Relaxed crystal structures

RbKCl2 (R-3m), relaxed in r2SCAN+rVV10:
{"group": "R-3m", "cell": {"a": 4.512, "c": 22.192}, "sites": [["Rb", "3a", 0, 0, 0], ["K", "3b", 0, 0, 0.5], ["Cl", "6c", 0, 0, 0.2454]]}

RbKI2 (R-3m), relaxed in r2SCAN+rVV10:
{"group": "R-3m", "cell": {"a": 5.053, "c": 24.836}, "sites": [["Rb", "3a", 0, 0, 0], ["K", "3b", 0, 0, 0.5], ["I", "6c", 0, 0, 0.246]]}

CsRbI2 (R-3m), relaxed in r2SCAN+rVV10:
{"group": "R-3m", "cell": {"a": 5.282, "c": 26.052}, "sites": [["Cs", "3a", 0, 0, 0], ["Rb", "3b", 0, 0, 0.5], ["I", "6c", 0, 0, 0.245]]}

Ra2BiI (R-3m), relaxed in r2SCAN+rVV10:
{"group": "R-3m", "cell": {"a": 5.262, "c": 25.153}, "sites": [["I", "3a", 0, 0, 0], ["Bi", "3b", 0, 0, 0.5], ["Ra", "6c", 0, 0, 0.2409]]}

FrRbI2 (R-3m), relaxed in r2SCAN+rVV10:
{"group": "R-3m", "cell": {"a": 5.316, "c": 26.446}, "sites": [["Fr", "3a", 0, 0, 0], ["Rb", "3b", 0, 0, 0.5], ["I", "6c", 0, 0, 0.243]]}

Ra2BiI (I41/amd), relaxed in r2SCAN+rVV10:
{"group": "I4_1/amd", "origin": 1, "cell": {"a": 7.302, "c": 14.92}, "sites": [["Bi", "4a", 0, 0, 0], ["I", "4b", 0, 0, 0.5], ["Ra", "8e", 0, 0, 0.2365]]}

Ra2BiI (Fd-3m), relaxed in r2SCAN+rVV10:
{"group": "Fd-3m", "origin": 2, "cell": {"a": 14.778}, "sites": [["I", "16c", 0, 0, 0], ["Bi", "16d", 0.5, 0.5, 0.5], ["Ra", "32e", 0.2595, 0.2595, 0.2595]]}

Ra2BiI (Amm2), relaxed in r2SCAN+rVV10:
{"group": "Amm2", "cell": {"a": 5.752, "b": 4.709, "c": 13.427}, "sites": [["Ra", "2a", 0, 0, 0.39], ["Bi", "2a", 0, 0, 0.1198], ["Ra", "2b", 0.5, 0, 0.6258], ["I", "2b", 0.5, 0, 0.8869]]}
